Relaxed structures: PtSe2 on HgI2

In the stack, the two sheets are strained by up to about 3% to share a cell.

The stack (Hg11I22Pt18Se36), relaxed in r2SCAN+rVV10:
87
Lattice="9.7538 0 0 -4.0411 21.5907 0 0 0 23.801" pbc="T T F"
I 7.796 0.982 7.006
I 3.881 2.945 7.005
I -0.032 4.907 7.006
I 5.809 6.868 7.005
I 1.895 8.832 7.006
I -2.019 10.795 7.005
I 3.822 12.757 7.004
I -0.094 14.721 7.002
I 5.743 16.684 7.003
I 1.827 18.647 7.004
I -2.086 20.61 7.006
Hg 0 0.002 8.796
Hg 5.837 1.966 8.795
Hg 1.924 3.927 8.796
Hg 7.764 5.888 8.799
Hg 3.852 7.847 8.794
Hg -0.064 9.813 8.793
Hg 5.776 11.777 8.793
Hg 1.86 13.743 8.792
Hg -2.052 15.7 8.794
Hg 3.787 17.663 8.791
Hg -0.124 19.627 8.792
I 4.871 0.004 10.588
I 0.962 1.965 10.6
I 6.803 3.925 10.6
I 2.885 5.887 10.599
I -1.025 7.849 10.596
I 4.82 9.812 10.585
I 0.906 11.783 10.58
I 6.741 13.747 10.591
I 2.825 15.701 10.596
I -1.092 17.657 10.586
I 4.743 19.625 10.578
Se 2.398 0.568 14.139
Se 8.672 1.768 14.135
Se 5.196 2.968 14.136
Se 1.722 4.17 14.135
Se 8.004 5.373 14.134
Se 4.53 6.572 14.137
Se 1.052 7.77 14.136
Se 7.326 8.97 14.14
Se 6.653 12.558 14.147
Se 3.179 13.762 14.135
Se -0.298 14.965 14.131
Se 5.98 16.166 14.13
Se 2.506 17.371 14.138
Se 3.846 10.168 14.153
Se 0.37 11.36 14.158
Se -0.969 18.572 14.152
Se 5.313 19.766 14.159
Se 1.838 20.958 14.15
Pt 0.31 0.173 15.478
Pt 6.589 1.371 15.474
Pt 3.112 2.569 15.471
Pt -0.364 3.769 15.469
Pt 5.916 4.968 15.469
Pt 2.44 6.167 15.47
Pt -1.037 7.368 15.471
Pt 5.241 8.567 15.476
Pt 1.764 9.763 15.482
Pt -1.713 10.964 15.482
Pt 4.567 12.166 15.479
Pt 1.092 13.365 15.472
Pt -2.384 14.564 15.469
Pt 3.894 15.763 15.468
Pt 0.419 16.962 15.472
Pt -3.057 18.161 15.478
Pt 3.222 19.362 15.482
Pt -0.254 20.563 15.481
Se 4.501 0.972 16.811
Se 1.025 2.172 16.809
Se 7.304 3.369 16.806
Se 3.829 4.566 16.805
Se 0.352 5.765 16.805
Se 6.632 6.964 16.806
Se 3.155 8.161 16.81
Se -0.324 9.361 16.813
Se 5.954 10.564 16.813
Se 2.479 11.765 16.811
Se -0.996 12.966 16.809
Se 5.284 14.166 16.806
Se 1.809 15.362 16.805
Se -1.667 16.557 16.807
Se 4.611 17.756 16.81
Se 1.134 18.957 16.811
Se -2.343 20.161 16.811
Se 3.936 21.363 16.811
